Relaxed surfaces of In7Ni8SnO24 (R3)

Miller indices refer to the conventional cell with roughly a = 10.4 Å, c = 13.6 Å. A slab's termination, or an adsorbate's site, needn't be the most stable one. Unless it was free, the lattice is the bulk crystal's, which may come from another functional.

A (10-11) slab with O added as an adsorbate (14 In, 16 Ni, 49 O and 2 Sn atoms, net moment 17.8 μB), relaxed in RPBE with the first 40 atoms held:
81
Lattice="7.6901 0 0 -0.3764 7.6809 0 0 0 28.1493" pbc="T T F"
O 0.325 2.529 5.896
O 4.97 3.398 5.884
O 3.965 6.391 5.935
O 0.968 7.24 5.936
In 2.159 1.458 6.336
In 6.149 1.639 6.331
In 5.8 5.285 6.315
In 2.125 5.465 6.342
O 4.113 1.214 7.223
O 2.441 3.52 7.194
O 0.079 5.047 7.168
O 6.114 7.358 7.17
Ni 0.491 3.235 7.828
Ni 0.266 7.048 7.847
Ni 4.304 3.226 7.863
Ni 4.151 7.053 7.864
O 6.271 2.732 8.242
O 4.747 5.167 8.246
O 1.074 1.34 8.258
O 2.203 6.495 8.332
O 3.894 2.759 9.823
O 0.938 3.751 9.784
O -0.113 6.592 9.783
O 4.587 7.494 9.772
In 2.039 1.722 10.107
In 5.895 1.73 10.084
In 5.694 5.557 10.11
Sn 1.785 5.623 10.17
O 3.613 5.282 11.124
O 0.051 1.502 11.164
O 6.026 3.736 11.169
O 2.032 7.535 11.156
Ni 0.252 3.419 11.748
Ni 4.09 3.397 11.714
Ni 3.911 7.276 11.733
Ni 0.014 7.309 11.779
O 0.724 5.323 12.033
O 4.757 1.502 12.053
O 2.232 2.839 12.057
O 5.816 6.707 12.055
O -0.131 2.933 13.648
O 4.544 3.836 13.624
O 3.507 6.764 13.678
O 0.514 7.669 13.666
In 1.866 1.877 13.949
In 5.695 1.902 13.946
In 5.524 5.716 13.944
In 1.654 5.753 13.953
O 6.011 0.043 14.988
O 3.717 1.581 14.993
O 2.031 3.899 14.965
O 7.384 5.439 14.989
Ni 3.906 3.625 15.536
Ni 0.089 3.615 15.551
Ni -0.172 7.449 15.613
Ni 3.759 7.404 15.565
O 0.696 1.716 15.909
O 5.88 3.086 15.879
O 4.4 5.535 15.931
O 1.884 6.877 16.008
O 3.494 3.103 17.344
O 4.599 0.178 17.365
O 0.608 4.143 17.421
O 7.209 6.855 17.573
In 1.677 2 17.769
In 5.472 2.15 17.778
Sn 1.459 6.007 17.844
In 5.273 5.888 17.913
O 7.331 1.843 18.747
O 1.979 0.17 18.913
O 5.699 4.078 18.937
O 3.224 5.619 18.86
Ni 3.91 0.117 19.307
Ni -0.027 3.694 19.348
Ni 3.565 3.675 19.304
Ni 7.481 0.097 19.465
O 4.234 1.922 19.664
O 1.78 3.122 19.661
O 5.286 7.288 19.721
O 0.583 5.367 19.965
O 7.377 6.254 20.482

A (10-11) slab with O added as an adsorbate (14 In, 16 Ni, 49 O and 2 Sn atoms, net moment 15.9 μB), relaxed in RPBE with the first 40 atoms held:
81
Lattice="7.6901 0 0 -0.3764 7.6809 0 0 0 28.1493" pbc="T T F"
O 0.325 2.529 5.896
O 4.97 3.398 5.884
O 3.965 6.391 5.935
O 0.968 7.24 5.936
In 2.159 1.458 6.336
In 6.149 1.639 6.331
In 5.8 5.285 6.315
In 2.125 5.465 6.342
O 4.113 1.214 7.223
O 2.441 3.52 7.194
O 0.079 5.047 7.168
O 6.114 7.358 7.17
Ni 0.491 3.235 7.828
Ni 0.266 7.048 7.847
Ni 4.304 3.226 7.863
Ni 4.151 7.053 7.864
O 6.271 2.732 8.242
O 4.747 5.167 8.246
O 1.074 1.34 8.258
O 2.203 6.495 8.332
O 3.894 2.759 9.823
O 0.938 3.751 9.784
O -0.113 6.592 9.783
O 4.587 7.494 9.772
In 2.039 1.722 10.107
In 5.895 1.73 10.084
In 5.694 5.557 10.11
Sn 1.785 5.623 10.17
O 3.613 5.282 11.124
O 0.051 1.502 11.164
O 6.026 3.736 11.169
O 2.032 7.535 11.156
Ni 0.252 3.419 11.748
Ni 4.09 3.397 11.714
Ni 3.911 7.276 11.733
Ni 0.014 7.309 11.779
O 0.724 5.323 12.033
O 4.757 1.502 12.053
O 2.232 2.839 12.057
O 5.816 6.707 12.055
O -0.141 2.943 13.647
O 4.563 3.821 13.634
O 3.505 6.809 13.644
O 0.546 7.674 13.675
In 1.693 5.73 13.944
In 5.477 5.735 13.941
In 1.862 1.899 13.96
In 5.705 1.878 13.955
O 7.371 5.483 14.937
O 6.101 0.038 14.987
O 3.72 1.647 15.015
O 2.066 3.891 14.977
Ni 0.037 3.624 15.54
Ni 3.928 3.578 15.548
Ni -0.136 7.409 15.541
Ni 3.72 7.444 15.627
O 0.674 1.661 15.899
O 5.832 3.047 15.937
O 4.361 5.465 15.891
O 1.773 6.855 15.996
O 3.507 3.095 17.358
O 0.531 4.138 17.382
O 7.127 6.954 17.359
O 4.66 0.149 17.525
In 1.601 2.151 17.773
In 5.287 5.875 17.791
In 5.51 2.128 17.911
Sn 1.337 6.016 17.87
O 1.943 0.279 18.771
O 3.19 5.668 18.799
O 7.394 1.911 18.944
O 5.616 4.141 18.952
Ni 3.542 3.75 19.3
Ni 3.766 0.076 19.363
Ni -0.083 3.913 19.374
Ni 0.145 0.082 19.588
O 4.178 1.928 19.7
O 1.761 3.346 19.683
O 0.264 5.828 19.664
O 4.937 7.033 20.198
O 6.346 0.1 20.604

A (10-11) slab (14 In, 16 Ni, 48 O and 2 Sn atoms, net moment 17.8 μB), relaxed in RPBE with the first 40 atoms held:
80
Lattice="7.6901 0 0 -0.3764 7.6809 0 0 0 28.1493" pbc="T T F"
O 0.325 2.529 5.896
O 4.97 3.398 5.884
O 3.965 6.391 5.935
O 0.968 7.24 5.936
In 2.159 1.458 6.336
In 6.149 1.639 6.331
In 5.8 5.285 6.315
In 2.125 5.465 6.342
O 4.113 1.214 7.223
O 2.441 3.52 7.194
O 0.079 5.047 7.168
O 6.114 7.358 7.17
Ni 0.491 3.235 7.828
Ni 0.266 7.048 7.847
Ni 4.304 3.226 7.863
Ni 4.151 7.053 7.864
O 6.271 2.732 8.242
O 4.747 5.167 8.246
O 1.074 1.34 8.258
O 2.203 6.495 8.332
O 3.894 2.759 9.823
O 0.938 3.751 9.784
O -0.113 6.592 9.783
O 4.587 7.494 9.772
In 2.039 1.722 10.107
In 5.895 1.73 10.084
In 5.694 5.557 10.11
Sn 1.785 5.623 10.17
O 3.613 5.282 11.124
O 0.051 1.502 11.164
O 6.026 3.736 11.169
O 2.032 7.535 11.156
Ni 0.252 3.419 11.748
Ni 4.09 3.397 11.714
Ni 3.911 7.276 11.733
Ni 0.014 7.309 11.779
O 0.724 5.323 12.033
O 4.757 1.502 12.053
O 2.232 2.839 12.057
O 5.816 6.707 12.055
O 4.549 3.829 13.63
O -0.129 2.931 13.656
O 3.504 6.785 13.674
O 0.539 7.668 13.694
In 5.704 1.888 13.947
In 1.679 5.724 13.943
In 5.504 5.722 13.943
In 1.876 1.889 13.952
O 6.093 0.039 14.972
O 3.727 1.606 14.993
O 2.042 3.885 14.973
O 7.384 5.451 14.952
Ni 0.073 3.606 15.541
Ni 3.916 3.599 15.547
Ni -0.118 7.431 15.554
Ni 3.726 7.418 15.573
O 0.707 1.682 15.916
O 5.868 3.061 15.9
O 4.378 5.504 15.911
O 1.806 6.846 16.008
O 3.488 3.091 17.348
O 4.589 0.179 17.363
O 0.56 4.115 17.365
O 7.166 6.937 17.365
In 1.616 2.069 17.83
In 5.492 2.122 17.829
In 5.269 5.896 17.858
Sn 1.388 5.998 17.902
O 3.214 5.648 18.836
O 1.986 0.218 18.873
O 7.332 1.86 18.883
O 5.623 4.086 18.907
Ni 3.917 0.091 19.288
Ni 3.542 3.721 19.282
Ni -0.118 3.871 19.315
Ni 7.168 7.627 19.329
O 0.185 5.734 19.614
O 4.193 1.917 19.659
O 1.737 3.33 19.663
O 5.356 7.219 19.674

A (10-11) slab with O2H added as an adsorbate (1 H, 14 In, 16 Ni, 50 O and 2 Sn atoms, net moment 18.9 μB), relaxed in RPBE with the first 40 atoms held:
83
Lattice="7.6901 0 0 -0.3764 7.6809 0 0 0 28.1493" pbc="T T F"
O 0.325 2.529 5.896
O 4.97 3.398 5.884
O 3.965 6.391 5.935
O 0.968 7.24 5.936
In 2.159 1.458 6.336
In 6.149 1.639 6.331
In 5.8 5.285 6.315
In 2.125 5.465 6.342
O 4.113 1.214 7.223
O 2.441 3.52 7.194
O 0.079 5.047 7.168
O 6.114 7.358 7.17
Ni 0.491 3.235 7.828
Ni 0.266 7.048 7.847
Ni 4.304 3.226 7.863
Ni 4.151 7.053 7.864
O 6.271 2.732 8.242
O 4.747 5.167 8.246
O 1.074 1.34 8.258
O 2.203 6.495 8.332
O 3.894 2.759 9.823
O 0.938 3.751 9.784
O -0.113 6.592 9.783
O 4.587 7.494 9.772
In 2.039 1.722 10.107
In 5.895 1.73 10.084
In 5.694 5.557 10.11
Sn 1.785 5.623 10.17
O 3.613 5.282 11.124
O 0.051 1.502 11.164
O 6.026 3.736 11.169
O 2.032 7.535 11.156
Ni 0.252 3.419 11.748
Ni 4.09 3.397 11.714
Ni 3.911 7.276 11.733
Ni 0.014 7.309 11.779
O 0.724 5.323 12.033
O 4.757 1.502 12.053
O 2.232 2.839 12.057
O 5.816 6.707 12.055
O -0.126 2.939 13.622
O 4.548 3.836 13.629
O 3.506 6.772 13.67
O 0.519 7.676 13.681
In 5.709 1.902 13.942
In 5.52 5.721 13.943
In 1.86 1.895 13.962
In 1.665 5.741 13.952
O 6.035 0.046 14.979
O 3.722 1.599 14.989
O 2.042 3.9 14.983
O 7.386 5.464 14.985
Ni 3.915 3.611 15.537
Ni 0.082 3.629 15.569
Ni -0.14 7.447 15.584
Ni 3.754 7.413 15.562
O 0.699 1.705 15.927
O 5.865 3.081 15.885
O 4.392 5.518 15.918
O 1.87 6.861 16.003
O 3.495 3.114 17.344
O 4.623 0.17 17.356
O 0.566 4.151 17.478
O 7.2 6.908 17.481
In 1.661 2.063 17.808
In 5.483 2.139 17.791
In 5.275 5.882 17.875
Sn 1.424 6.013 17.866
O 7.352 1.906 18.816
O 2.023 0.206 18.875
O 5.646 4.076 18.914
O 3.206 5.671 18.88
Ni 3.933 0.063 19.286
Ni 3.573 3.696 19.299
Ni 7.488 0.052 19.354
Ni -0.081 3.745 19.425
O 4.245 1.874 19.64
O 1.787 3.234 19.713
O 5.337 7.214 19.71
O 0.27 5.646 19.796
H 0.889 5.663 20.55
O 7.081 3.301 21.288
O 0.039 3.821 22.225

A (10-11) slab with O2H added as an adsorbate (1 H, 14 In, 16 Ni, 50 O and 2 Sn atoms, net moment 16.7 μB), relaxed in RPBE with the first 40 atoms held:
83
Lattice="7.6901 0 0 -0.3764 7.6809 0 0 0 28.1493" pbc="T T F"
O 4.217 1.923 5.981
O 1.751 3.331 5.979
O 0.211 5.74 6.031
O 5.373 7.217 5.97
Ni -0.098 3.88 6.329
Ni 7.184 7.626 6.315
Ni 3.939 0.1 6.358
Ni 3.558 3.722 6.357
O 5.642 4.092 6.745
O 2.006 0.222 6.78
O 7.345 1.86 6.762
O 3.231 5.647 6.816
In 1.621 2.07 7.817
In 5.514 2.134 7.829
In 5.281 5.899 7.796
Sn 1.409 6.006 7.757
O 4.607 0.188 8.278
O 3.495 3.096 8.266
O 0.571 4.12 8.276
O 7.179 6.939 8.27
O 0.707 1.701 9.739
O 1.838 6.85 9.659
O 5.901 3.082 9.761
O 4.372 5.543 9.755
Ni 0.083 3.609 10.103
Ni 3.887 3.622 10.059
Ni -0.139 7.441 10.082
Ni 3.744 7.422 10.07
O 3.712 1.596 10.612
O 6.047 0.053 10.659
O 1.991 3.898 10.652
O 7.367 5.449 10.676
In 1.876 1.889 11.692
In 5.683 1.911 11.692
In 1.665 5.74 11.702
In 5.497 5.713 11.714
O -0.133 2.93 12.012
O 3.5 6.786 11.993
O 0.523 7.674 11.97
O 4.524 3.827 12.057
O 4.751 1.458 13.61
O 2.185 2.855 13.596
O 0.746 5.317 13.628
O 5.81 6.702 13.615
Ni 0.279 3.424 13.922
Ni 4.075 3.438 13.94
Ni 0.008 7.334 13.868
Ni 3.932 7.262 13.94
O 0.057 1.531 14.495
O 6.093 3.746 14.479
O 3.645 5.345 14.542
O 2.074 7.552 14.501
In 2.067 1.732 15.544
In 5.872 1.732 15.543
Sn 1.815 5.65 15.494
In 5.735 5.55 15.571
O 3.894 2.786 15.931
O 0.979 3.771 15.864
O -0.076 6.588 15.912
O 4.659 7.483 16.008
O 2.322 6.458 17.346
O 1.054 1.287 17.358
O 6.233 2.748 17.387
O 4.847 5.177 17.481
Ni 0.47 3.31 17.752
Ni 4.335 3.267 17.804
Ni 4.184 6.987 17.844
Ni 0.285 7.056 17.777
O 4.124 1.162 18.43
O 2.478 3.543 18.446
O 0.088 5.161 18.358
O 6.04 7.352 18.502
In 2.169 1.516 19.249
In 6.138 1.636 19.299
In 2.019 5.464 19.482
O 4.93 3.404 19.638
In 5.91 5.334 19.597
O 0.911 7.336 19.583
O 0.294 2.569 19.727
O 3.926 6.364 19.672
H 0.465 3.718 20.746
O 0.717 4.608 21.215
O 7.104 5.273 21.404

A (10-11) slab with O2H added as an adsorbate (1 H, 14 In, 16 Ni, 50 O and 2 Sn atoms, net moment 16.7 μB), relaxed in RPBE with the first 40 atoms held:
83
Lattice="7.6901 0 0 -0.3764 7.6809 0 0 0 28.1493" pbc="T T F"
O 4.217 1.923 5.981
O 1.751 3.331 5.979
O 0.211 5.74 6.031
O 5.373 7.217 5.97
Ni -0.098 3.88 6.329
Ni 7.184 7.626 6.315
Ni 3.939 0.1 6.358
Ni 3.558 3.722 6.357
O 5.642 4.092 6.745
O 2.006 0.222 6.78
O 7.345 1.86 6.762
O 3.231 5.647 6.816
In 1.621 2.07 7.817
In 5.514 2.134 7.829
In 5.281 5.899 7.796
Sn 1.409 6.006 7.757
O 4.607 0.188 8.278
O 3.495 3.096 8.266
O 0.571 4.12 8.276
O 7.179 6.939 8.27
O 0.707 1.701 9.739
O 1.838 6.85 9.659
O 5.901 3.082 9.761
O 4.372 5.543 9.755
Ni 0.083 3.609 10.103
Ni 3.887 3.622 10.059
Ni -0.139 7.441 10.082
Ni 3.744 7.422 10.07
O 3.712 1.596 10.612
O 6.047 0.053 10.659
O 1.991 3.898 10.652
O 7.367 5.449 10.676
In 1.876 1.889 11.692
In 5.683 1.911 11.692
In 1.665 5.74 11.702
In 5.497 5.713 11.714
O -0.133 2.93 12.012
O 3.5 6.786 11.993
O 0.523 7.674 11.97
O 4.524 3.827 12.057
O 4.749 1.459 13.608
O 2.187 2.85 13.599
O 0.739 5.314 13.63
O 5.809 6.702 13.617
Ni 0.278 3.417 13.922
Ni 4.075 3.435 13.942
Ni 0.008 7.334 13.868
Ni 3.928 7.26 13.944
O 0.061 1.524 14.501
O 6.093 3.743 14.477
O 3.637 5.34 14.547
O 2.069 7.546 14.503
In 2.073 1.727 15.549
In 5.873 1.729 15.537
Sn 1.802 5.64 15.489
In 5.735 5.552 15.564
O 3.903 2.776 15.941
O 0.994 3.76 15.879
O -0.076 6.57 15.948
O 4.64 7.486 15.988
O 1.106 1.258 17.379
O 6.256 2.748 17.38
O 2.23 6.455 17.365
O 4.835 5.17 17.459
Ni 0.507 3.313 17.772
Ni 4.362 3.254 17.81
Ni 0.367 7.027 17.809
Ni 4.181 6.994 17.832
O 4.167 1.164 18.447
O 0.136 5.159 18.416
O 2.524 3.542 18.465
O 6.209 7.332 18.485
In 2.203 1.534 19.278
In 6.182 1.604 19.267
In 5.93 5.324 19.501
In 2.096 5.42 19.619
O 0.986 7.326 19.586
O 0.311 2.561 19.723
O 4.996 3.403 19.656
O 4.006 6.378 19.677
H -0.05 3.672 20.757
O 7.438 4.545 21.265
O 1.118 5.016 21.496

A (10-11) slab (14 In, 16 Ni, 48 O and 2 Sn atoms, net moment 17.7 μB), relaxed in RPBE with the first 40 atoms held:
80
Lattice="7.6901 0 0 -0.3764 7.6809 0 0 0 28.1493" pbc="T T F"
O 4.217 1.923 5.981
O 1.751 3.331 5.979
O 0.211 5.74 6.031
O 5.373 7.217 5.97
Ni -0.098 3.88 6.329
Ni 7.184 7.626 6.315
Ni 3.939 0.1 6.358
Ni 3.558 3.722 6.357
O 5.642 4.092 6.745
O 2.006 0.222 6.78
O 7.345 1.86 6.762
O 3.231 5.647 6.816
In 1.621 2.07 7.817
In 5.514 2.134 7.829
In 5.281 5.899 7.796
Sn 1.409 6.006 7.757
O 4.607 0.188 8.278
O 3.495 3.096 8.266
O 0.571 4.12 8.276
O 7.179 6.939 8.27
O 0.707 1.701 9.739
O 1.838 6.85 9.659
O 5.901 3.082 9.761
O 4.372 5.543 9.755
Ni 0.083 3.609 10.103
Ni 3.887 3.622 10.059
Ni -0.139 7.441 10.082
Ni 3.744 7.422 10.07
O 3.712 1.596 10.612
O 6.047 0.053 10.659
O 1.991 3.898 10.652
O 7.367 5.449 10.676
In 1.876 1.889 11.692
In 5.683 1.911 11.692
In 1.665 5.74 11.702
In 5.497 5.713 11.714
O -0.133 2.93 12.012
O 3.5 6.786 11.993
O 0.523 7.674 11.97
O 4.524 3.827 12.057
O 4.76 1.463 13.611
O 2.193 2.862 13.603
O 0.741 5.317 13.641
O 5.814 6.71 13.611
Ni 0.276 3.42 13.922
Ni 4.087 3.434 13.946
Ni 0.014 7.343 13.874
Ni 3.929 7.27 13.945
O 0.076 1.53 14.516
O 6.097 3.746 14.488
O 2.07 7.554 14.52
O 3.636 5.348 14.554
In 5.895 1.74 15.547
In 2.088 1.752 15.544
Sn 1.794 5.638 15.489
In 5.739 5.567 15.542
O 3.935 2.76 15.951
O 1.024 3.768 15.986
O -0.074 6.578 15.975
O 4.671 7.502 16.001
O 1.164 1.359 17.423
O 6.3 2.706 17.427
O 4.837 5.18 17.437
O 2.235 6.48 17.354
Ni 4.409 3.199 17.845
Ni 4.248 7.03 17.845
Ni 0.586 3.217 17.867
Ni 0.371 7.019 17.857
O 4.226 1.146 18.511
O 2.601 3.488 18.533
O 0.193 4.987 18.56
O 6.271 7.319 18.554
In 2.265 1.434 19.335
In 6.259 1.605 19.334
In 2.237 5.434 19.338
In 5.907 5.261 19.361
O 4.071 6.368 19.747
O 1.069 7.216 19.729
O 0.425 2.513 19.762
O 5.073 3.372 19.769
